Relaxed structures: Pm-3m SrTiO3(100) on I-42m Cu2CdSnTe4(001)

5 cells of SrTiO3(100) on 2 of Cu2CdSnTe4(001), with [02-1] along [110]; the film is strained by +0.7% and +0.7% in the plane and −0.2% along its normal. The learned potential PET-MAD placed the film on the substrate, for up to three pairs of terminations. DFT then relaxed up to 6 Å on each side of the interface, with the rest of the substrate held and the rest of the film rigid, and the same atoms of each slab alone.

The interface (8 Cd, 16 Cu, 75 O, 8 Sn, 25 Sr, 32 Te and 25 Ti atoms), relaxed in r2SCAN+rVV10:
189
Lattice="6.2137 6.2137 0 -6.2137 6.2137 0 0 0 56" pbc="T T F"
Te -1.33 1.679 6.805
Te 1.371 4.562 6.806
Cu -3.099 6.241 6.812
Cu 3.115 6.241 6.812
Te -1.33 7.892 6.805
Te 1.371 10.776 6.806
Cd -3.11 9.309 8.514
Cd 3.104 9.309 8.514
Sn -0.005 6.207 8.586
Sn -0.005 12.421 8.586
Te -1.558 4.668 10.321
Te 4.655 4.668 10.321
Te -4.664 7.753 10.322
Te 1.55 7.753 10.322
Cu 0 3.107 11.649
Cu -3.107 6.214 11.649
Cu 3.107 6.214 11.649
Cu 0 9.32 11.649
Te -1.566 1.566 12.983
Te -4.648 4.648 12.983
Te 1.566 4.648 12.983
Te -1.566 7.78 12.983
Cd 0 0 14.736
Sn -3.107 3.107 14.736
Sn 3.107 3.107 14.736
Cd 0 6.214 14.736
Te 1.566 1.566 16.49
Te -1.566 4.648 16.49
Te 4.648 4.648 16.49
Te 1.566 7.78 16.49
Cu 0 3.107 17.824
Cu -3.107 6.214 17.824
Cu 3.107 6.214 17.824
Cu 0 9.32 17.824
Te -1.541 1.541 19.158
Te -4.673 4.673 19.158
Te 1.541 4.673 19.158
Te -1.541 7.755 19.158
Sn 0 0 20.912
Cd -3.107 3.107 20.912
Cd 3.107 3.107 20.912
Sn 0 6.214 20.912
Te 1.541 1.541 22.665
Te -1.541 4.673 22.665
Te 4.673 4.673 22.665
Te 1.541 7.755 22.665
Cu 0 3.107 23.999
Cu -3.107 6.214 23.999
Cu 3.107 6.214 23.999
Cu 0 9.32 23.999
Te 1.574 4.645 25.284
Te -1.57 7.777 25.282
Te -4.685 4.685 25.372
Te 4.693 7.732 25.371
Sn -3.095 3.107 27.043
Cd 0.012 6.222 26.993
Sn -3.109 9.312 27.024
Cd -0.007 12.411 27.276
Te -1.577 4.71 28.733
Te 1.611 7.715 28.739
Te -4.533 7.853 28.914
Te -1.677 10.744 28.926
Cu 0.479 3.71 29.875
Cu -0.469 8.675 29.881
O 0.719 4.33 31.675
O -0.676 8.016 31.671
O 4.445 5.668 31.831
O -4.378 6.686 31.832
O 3.142 9.28 31.823
Sr -1.879 5.564 31.944
Sr 1.926 6.786 31.939
Sr -3.088 9.275 31.916
Sr -0.656 1.761 31.963
Sr 0.703 10.597 31.962
O 0.028 6.175 33.649
O 1.263 2.454 33.678
O -1.192 3.692 33.687
Ti 0.642 4.309 33.689
O 2.515 4.922 33.688
Ti 4.378 5.548 33.681
Ti -4.334 6.804 33.684
O -2.459 7.426 33.697
Ti -0.597 8.045 33.688
O 1.246 8.656 33.677
Ti 3.129 9.282 33.66
O -1.209 9.894 33.674
O -3.692 4.927 33.776
O 3.745 7.419 33.778
O 0.028 12.388 33.811
O 0.654 4.323 35.629
O -0.596 8.029 35.629
Sr -0.61 1.812 35.701
Sr -1.863 5.546 35.694
O 4.357 5.521 35.685
O -4.301 6.825 35.686
Sr 1.914 6.804 35.694
Sr -3.081 9.282 35.696
O 3.133 9.28 35.686
Sr 0.66 10.538 35.702
O 1.27 2.446 37.597
O -1.216 3.689 37.597
Ti 0.648 4.31 37.597
O -3.701 4.932 37.597
O 2.512 4.931 37.597
Ti 4.377 5.553 37.597
O 0.027 6.174 37.597
Ti -4.323 6.796 37.597
O -2.458 7.417 37.597
O 3.755 7.417 37.597
Ti -0.594 8.038 37.597
O 1.27 8.66 37.597
Ti 3.134 9.281 37.597
O -1.216 9.902 37.597
O 0.027 12.388 37.597
Sr -0.594 1.825 39.543
O 0.648 4.31 39.543
Sr -1.837 5.553 39.543
O 4.377 5.553 39.543
O -4.323 6.796 39.543
Sr 1.891 6.796 39.543
O -0.594 8.038 39.543
Sr -3.08 9.281 39.543
O 3.134 9.281 39.543
Sr 0.648 10.524 39.543
O 1.27 2.446 41.49
O -1.216 3.689 41.49
Ti 0.648 4.31 41.49
O -3.701 4.932 41.49
O 2.512 4.931 41.49
Ti 4.377 5.553 41.49
O 0.027 6.174 41.49
Ti -4.323 6.796 41.49
O -2.458 7.417 41.49
O 3.755 7.417 41.49
Ti -0.594 8.038 41.49
O 1.27 8.66 41.49
Ti 3.134 9.281 41.49
O -1.216 9.902 41.49
O 0.027 12.388 41.49
Sr -0.594 1.825 43.437
O 0.648 4.31 43.437
Sr -1.837 5.553 43.437
O 4.377 5.553 43.437
O -4.323 6.796 43.437
Sr 1.891 6.796 43.437
O -0.594 8.038 43.437
Sr -3.08 9.281 43.437
O 3.134 9.281 43.437
Sr 0.648 10.524 43.437
O 1.281 2.482 45.37
O -1.201 3.726 45.369
Ti 0.618 4.239 45.353
O -3.69 4.967 45.37
O 2.527 4.968 45.369
Ti 4.346 5.481 45.353
O -6.172 6.211 45.369
O 0.039 6.21 45.37
Ti -4.353 6.724 45.353
O -2.444 7.454 45.369
O 3.767 7.452 45.37
Ti -0.625 7.967 45.353
O 1.284 8.696 45.369
Ti 3.104 9.209 45.353
O -1.204 9.938 45.37
O -3.067 3.099 47.313
O 0.662 4.342 47.313
O 4.39 5.585 47.313
O -4.309 6.828 47.313
O -0.581 8.07 47.313
Sr -0.614 1.772 47.417
Sr -1.857 5.5 47.417
Sr 1.871 6.743 47.417
Sr -3.1 9.228 47.417
Sr 0.628 10.471 47.417
Ti 0.607 4.22 49.147
Ti 4.335 5.463 49.147
Ti -4.364 6.705 49.147
Ti -0.636 7.948 49.147
Ti 3.092 9.191 49.147
O 1.288 2.51 49.232
O -1.176 3.744 49.236
O -3.683 4.996 49.232
O 2.552 4.987 49.236
O -6.147 6.229 49.236
O 0.045 6.239 49.232
O -2.419 7.472 49.236
O 3.774 7.481 49.232
O 1.309 8.715 49.236
O -1.197 9.967 49.232

The strained slab of Pm-3m SrTiO3(100) alone (75 O, 25 Sr and 25 Ti atoms), relaxed in r2SCAN+rVV10:
125
Lattice="6.2137 6.2137 0 -6.2137 6.2137 0 0 0 30.72" pbc="T T F"
O 0.656 4.299 6.625
O 4.384 5.541 6.625
O -4.315 6.784 6.625
O -0.587 8.027 6.625
O 3.141 9.27 6.625
Sr -0.587 1.816 6.849
Sr -1.83 5.544 6.849
Sr 1.898 6.787 6.849
Sr -3.073 9.273 6.849
Sr 0.655 10.515 6.849
Ti 0.655 4.301 8.52
Ti 4.383 5.544 8.52
Ti -4.316 6.787 8.52
Ti -0.588 8.029 8.52
Ti 3.14 9.272 8.52
O 1.277 2.435 8.566
O -1.208 3.678 8.566
O -3.694 4.921 8.566
O 2.52 4.921 8.566
O 0.034 6.163 8.566
O -2.451 7.406 8.566
O 3.762 7.406 8.566
O 1.277 8.649 8.566
O -1.209 9.892 8.566
O 0.034 12.377 8.566
O 0.655 4.3 10.519
O 4.384 5.542 10.519
O -4.315 6.785 10.519
O -0.587 8.028 10.519
O 3.141 9.27 10.519
Sr -0.586 1.815 10.57
Sr -1.828 5.543 10.57
Sr 1.9 6.786 10.57
Sr -3.071 9.271 10.57
Sr 0.657 10.514 10.57
O 1.277 2.436 12.452
O -1.208 3.679 12.452
Ti 0.656 4.3 12.452
O -3.694 4.921 12.452
O 2.52 4.921 12.452
Ti 4.384 5.543 12.452
O 0.034 6.164 12.452
Ti -4.315 6.785 12.452
O -2.451 7.407 12.452
O 3.763 7.407 12.452
Ti -0.587 8.028 12.452
O 1.277 8.649 12.452
Ti 3.141 9.271 12.452
O -1.208 9.892 12.452
O 0.034 12.378 12.452
Sr -0.587 1.815 14.399
O 0.656 4.3 14.399
Sr -1.83 5.543 14.399
O 4.384 5.543 14.399
O -4.315 6.785 14.399
Sr 1.898 6.785 14.399
O -0.587 8.028 14.399
Sr -3.072 9.271 14.399
O 3.141 9.271 14.399
Sr 0.656 10.514 14.399
O 1.277 2.436 16.346
O -1.208 3.679 16.346
Ti 0.656 4.3 16.346
O -3.694 4.921 16.346
O 2.52 4.921 16.346
Ti 4.384 5.543 16.346
O 0.034 6.164 16.346
Ti -4.315 6.785 16.346
O -2.451 7.407 16.346
O 3.763 7.407 16.346
Ti -0.587 8.028 16.346
O 1.277 8.649 16.346
Ti 3.141 9.271 16.346
O -1.208 9.892 16.346
O 0.034 12.378 16.346
Sr -0.587 1.815 18.292
O 0.656 4.3 18.292
Sr -1.83 5.543 18.292
O 4.384 5.543 18.292
O -4.315 6.785 18.292
Sr 1.898 6.785 18.292
O -0.587 8.028 18.292
Sr -3.072 9.271 18.292
O 3.141 9.271 18.292
Sr 0.656 10.514 18.292
O 1.289 2.471 20.225
O -1.194 3.715 20.224
Ti 0.626 4.228 20.208
O -3.682 4.957 20.225
O 2.535 4.958 20.224
Ti 4.354 5.471 20.208
O -6.165 6.201 20.224
O 0.046 6.199 20.225
Ti -4.345 6.714 20.208
O -2.436 7.444 20.224
O 3.774 7.442 20.225
Ti -0.617 7.956 20.208
O 1.292 8.686 20.224
Ti 3.111 9.199 20.208
O -1.197 9.928 20.225
O -3.059 3.089 22.168
O 0.669 4.332 22.168
O 4.397 5.575 22.168
O -4.302 6.817 22.168
O -0.574 8.06 22.168
Sr -0.607 1.762 22.272
Sr -1.85 5.49 22.272
Sr 1.878 6.733 22.272
Sr -3.092 9.218 22.272
Sr 0.636 10.461 22.272
Ti 0.614 4.21 24.003
Ti 4.342 5.452 24.003
Ti -4.357 6.695 24.003
Ti -0.629 7.938 24.003
Ti 3.099 9.181 24.003
O 1.295 2.5 24.087
O -1.169 3.734 24.091
O -3.675 4.986 24.087
O 2.559 4.976 24.091
O -6.14 6.219 24.091
O 0.053 6.228 24.087
O -2.412 7.462 24.091
O 3.781 7.471 24.087
O 1.317 8.705 24.091
O -1.19 9.957 24.087

The interface (8 Cd, 16 Cu, 75 O, 8 Sn, 25 Sr, 32 Te and 25 Ti atoms), relaxed in r2SCAN+rVV10:
189
Lattice="6.2137 6.2137 0 -6.2137 6.2137 0 0 0 56" pbc="T T F"
Te -1.33 1.679 6.795
Te 1.371 4.562 6.795
Cu -3.099 6.241 6.801
Cu 3.115 6.241 6.801
Te -1.33 7.892 6.795
Te 1.371 10.776 6.795
Cd -3.11 9.309 8.503
Cd 3.104 9.309 8.503
Sn -0.005 6.207 8.575
Sn -0.005 12.421 8.575
Te -1.558 4.668 10.31
Te 4.655 4.668 10.31
Te -4.664 7.753 10.312
Te 1.55 7.753 10.312
Cu 0 3.107 11.638
Cu -3.107 6.214 11.638
Cu 3.107 6.214 11.638
Cu 0 9.32 11.638
Te -1.566 1.566 12.972
Te -4.648 4.648 12.972
Te 1.566 4.648 12.972
Te -1.566 7.78 12.972
Cd 0 0 14.726
Sn -3.107 3.107 14.726
Sn 3.107 3.107 14.726
Cd 0 6.214 14.726
Te 1.566 1.566 16.479
Te -1.566 4.648 16.479
Te 4.648 4.648 16.479
Te 1.566 7.78 16.479
Cu 0 3.107 17.813
Cu -3.107 6.214 17.813
Cu 3.107 6.214 17.813
Cu 0 9.32 17.813
Te -1.541 1.541 19.147
Te -4.673 4.673 19.147
Te 1.541 4.673 19.147
Te -1.541 7.755 19.147
Sn 0 0 20.901
Cd -3.107 3.107 20.901
Cd 3.107 3.107 20.901
Sn 0 6.214 20.901
Te 1.541 1.541 22.655
Te -1.541 4.673 22.655
Te 4.673 4.673 22.655
Te 1.541 7.755 22.655
Cu 0 3.107 23.988
Cu -3.107 6.214 23.988
Cu 3.107 6.214 23.988
Cu 0 9.32 23.988
Te -1.542 1.545 25.333
Te 1.538 4.67 25.329
Te -1.538 7.754 25.301
Te 1.556 10.866 25.304
Sn -3.025 3.192 27.033
Sn -3.19 9.216 26.999
Cd 0.019 6.261 27.14
Cd -0.031 12.354 27.116
Te 4.461 4.578 28.779
Te -4.572 7.626 28.813
Te 1.779 7.786 28.809
Te -1.624 4.77 28.862
Cu 0.004 3.072 29.712
Cu -0.034 9.255 29.776
O -0.012 2.978 31.684
O -3.725 4.221 31.749
O 0.007 9.222 31.719
O 2.478 4.245 31.805
Ti -3.166 6.248 31.82
O -4.979 6.7 31.812
O 1.22 6.696 31.85
O -2.508 7.975 31.761
O 3.739 7.966 31.829
Ti 1.9 8.715 31.775
Ti -1.982 9.962 31.796
Ti -0.69 1.17 31.88
Ti 0.549 5.009 31.871
O -1.237 5.51 31.862
O 4.959 5.511 31.863
Sr 1.82 2.447 33.598
Sr -1.904 3.703 33.602
Sr 3.046 6.182 33.628
Sr -0.655 7.464 33.57
Sr 0.592 11.114 33.589
O -0.593 1.218 33.694
O 0.602 4.792 33.7
O -3.136 6.124 33.667
O 1.83 8.63 33.668
O -1.863 9.82 33.668
O -3.734 4.255 35.623
O 2.481 4.257 35.627
Ti 0.563 4.953 35.645
O -1.255 5.498 35.621
O 4.961 5.5 35.602
Ti -3.158 6.2 35.635
O -4.982 6.737 35.634
O 1.229 6.734 35.607
O -2.502 7.981 35.624
O 3.718 7.977 35.618
Ti 1.812 8.686 35.62
O -0.01 9.227 35.636
Ti -1.915 9.925 35.625
Ti -0.668 1.229 35.657
O -0.012 3.01 35.671
O -0.645 1.171 37.56
Sr 1.841 2.414 37.56
Sr -1.887 3.657 37.56
O 0.598 4.899 37.56
O -3.13 6.142 37.56
Sr 3.084 6.142 37.56
Sr -0.645 7.385 37.56
O 1.841 8.628 37.56
O -1.887 9.87 37.56
Sr 0.598 11.113 37.56
Ti -0.645 1.171 39.507
O -0.023 3.035 39.507
O -3.751 4.278 39.507
O 2.462 4.278 39.507
Ti 0.598 4.899 39.507
O -1.266 5.521 39.507
O 4.948 5.521 39.507
Ti -3.13 6.142 39.507
O -4.994 6.764 39.507
O 1.219 6.764 39.507
O -2.509 8.006 39.507
O 3.705 8.006 39.507
Ti 1.841 8.628 39.507
O -0.023 9.249 39.507
Ti -1.887 9.87 39.507
O -0.645 1.171 41.454
Sr 1.841 2.414 41.454
Sr -1.887 3.657 41.454
O 0.598 4.899 41.454
O -3.13 6.142 41.454
Sr 3.084 6.142 41.454
Sr -0.645 7.385 41.454
O 1.841 8.628 41.454
O -1.887 9.87 41.454
Sr 0.598 11.113 41.454
Ti -0.645 1.171 43.401
O -0.023 3.035 43.401
O -3.751 4.278 43.401
O 2.462 4.278 43.401
Ti 0.598 4.899 43.401
O -1.266 5.521 43.401
O 4.948 5.521 43.401
Ti -3.13 6.142 43.401
O -4.994 6.764 43.401
O 1.219 6.764 43.401
O -2.509 8.006 43.401
O 3.705 8.006 43.401
Ti 1.841 8.628 43.401
O -0.023 9.249 43.401
Ti -1.887 9.87 43.401
O -0.647 1.168 45.326
Sr 1.844 2.418 45.279
Sr -1.884 3.661 45.279
O 0.596 4.897 45.326
O -3.132 6.139 45.326
Sr 3.087 6.146 45.279
Sr -0.642 7.389 45.279
O 1.839 8.625 45.326
O -1.889 9.867 45.326
Sr 0.601 11.117 45.279
Ti -0.641 1.178 47.333
O -0.025 3.033 47.286
O -3.753 4.276 47.286
O 2.459 4.277 47.285
Ti 0.602 4.907 47.333
O -1.269 5.52 47.285
O 4.946 5.519 47.286
Ti -3.126 6.149 47.333
O -4.997 6.763 47.285
O 1.218 6.761 47.286
O -2.51 8.004 47.286
O 3.702 8.005 47.285
Ti 1.845 8.635 47.333
O -0.026 9.248 47.285
Ti -1.883 9.877 47.333
Sr 1.847 2.423 49.002
Sr -1.881 3.666 49.002
Sr 3.09 6.152 49.002
Sr -0.638 7.394 49.002
Sr 0.604 11.123 49.002
O -0.65 1.165 49.222
O 0.593 4.893 49.222
O -3.135 6.136 49.222
O 1.836 8.622 49.222
O -1.892 9.864 49.222

The strained slab of Pm-3m SrTiO3(100) alone (75 O, 25 Sr and 25 Ti atoms), relaxed in r2SCAN+rVV10:
125
Lattice="6.2137 6.2137 0 -6.2137 6.2137 0 0 0 30.72" pbc="T T F"
O 0.036 3.066 6.635
O -3.692 4.308 6.636
O 2.531 4.29 6.635
O -1.197 5.532 6.635
O 5.007 5.551 6.635
O -4.925 6.775 6.635
O 1.279 6.794 6.635
O -2.45 8.037 6.635
O 3.774 8.018 6.635
O 0.046 9.261 6.635
Ti -0.728 1.119 6.713
Ti 0.515 4.846 6.713
Ti -3.214 6.09 6.713
Ti 1.757 8.575 6.713
Ti -1.971 9.818 6.713
Sr 1.801 2.384 8.436
Sr -1.927 3.627 8.435
Sr 3.044 6.112 8.436
Sr -0.684 7.355 8.435
Sr 0.559 11.083 8.435
O -0.61 1.177 8.547
O 0.633 4.905 8.547
O -3.095 6.148 8.547
O 1.875 8.633 8.547
O -1.853 9.876 8.547
Ti -0.706 1.132 10.509
O 0.009 3.041 10.498
O -3.72 4.283 10.497
O 2.495 4.282 10.497
Ti 0.537 4.861 10.509
O -1.233 5.524 10.497
O 4.98 5.526 10.497
Ti -3.192 6.103 10.509
O -4.962 6.767 10.497
O 1.251 6.769 10.498
O -2.477 8.011 10.498
O 3.738 8.01 10.497
Ti 1.78 8.588 10.509
O 0.009 9.252 10.497
Ti -1.949 9.831 10.509
O -0.642 1.162 12.429
Sr 1.844 2.405 12.429
Sr -1.884 3.647 12.429
O 0.601 4.89 12.429
O -3.127 6.133 12.429
Sr 3.087 6.133 12.429
Sr -0.642 7.376 12.429
O 1.844 8.618 12.429
O -1.884 9.861 12.429
Sr 0.601 11.104 12.429
Ti -0.642 1.162 14.376
O -0.02 3.026 14.376
O -3.748 4.269 14.376
O 2.465 4.269 14.376
Ti 0.601 4.89 14.376
O -1.263 5.512 14.376
O 4.951 5.512 14.376
Ti -3.127 6.133 14.376
O -4.991 6.754 14.376
O 1.223 6.754 14.376
O -2.506 7.997 14.376
O 3.708 7.997 14.376
Ti 1.844 8.618 14.376
O -0.02 9.24 14.376
Ti -1.884 9.861 14.376
O -0.642 1.162 16.323
Sr 1.844 2.405 16.323
Sr -1.884 3.647 16.323
O 0.601 4.89 16.323
O -3.127 6.133 16.323
Sr 3.087 6.133 16.323
Sr -0.642 7.376 16.323
O 1.844 8.618 16.323
O -1.884 9.861 16.323
Sr 0.601 11.104 16.323
Ti -0.642 1.162 18.27
O -0.02 3.026 18.27
O -3.748 4.269 18.27
O 2.465 4.269 18.27
Ti 0.601 4.89 18.27
O -1.263 5.512 18.27
O 4.951 5.512 18.27
Ti -3.127 6.133 18.27
O -4.991 6.754 18.27
O 1.223 6.754 18.27
O -2.506 7.997 18.27
O 3.708 7.997 18.27
Ti 1.844 8.618 18.27
O -0.02 9.24 18.27
Ti -1.884 9.861 18.27
Sr 1.847 2.409 20.148
Sr -1.881 3.652 20.148
Sr 3.09 6.137 20.148
Sr -0.638 7.38 20.148
Sr 0.604 11.108 20.148
O -0.644 1.159 20.195
O 0.599 4.887 20.195
O -3.129 6.13 20.195
O 1.842 8.616 20.195
O -1.886 9.858 20.195
Ti -0.637 1.169 22.202
O -0.021 3.024 22.155
O -3.75 4.267 22.155
O 2.463 4.268 22.154
Ti 0.605 4.897 22.202
O -1.266 5.511 22.154
O 4.949 5.509 22.155
Ti -3.123 6.14 22.202
O -4.994 6.753 22.154
O 1.221 6.752 22.155
O -2.507 7.995 22.155
O 3.705 7.996 22.154
Ti 1.848 8.626 22.202
O -0.023 9.239 22.154
Ti -1.88 9.868 22.202
Sr 1.85 2.414 23.871
Sr -1.878 3.657 23.871
Sr 3.093 6.142 23.871
Sr -0.635 7.385 23.871
Sr 0.607 11.113 23.871
O -0.647 1.156 24.091
O 0.596 4.884 24.091
O -3.132 6.127 24.091
O 1.839 8.612 24.091
O -1.889 9.855 24.091
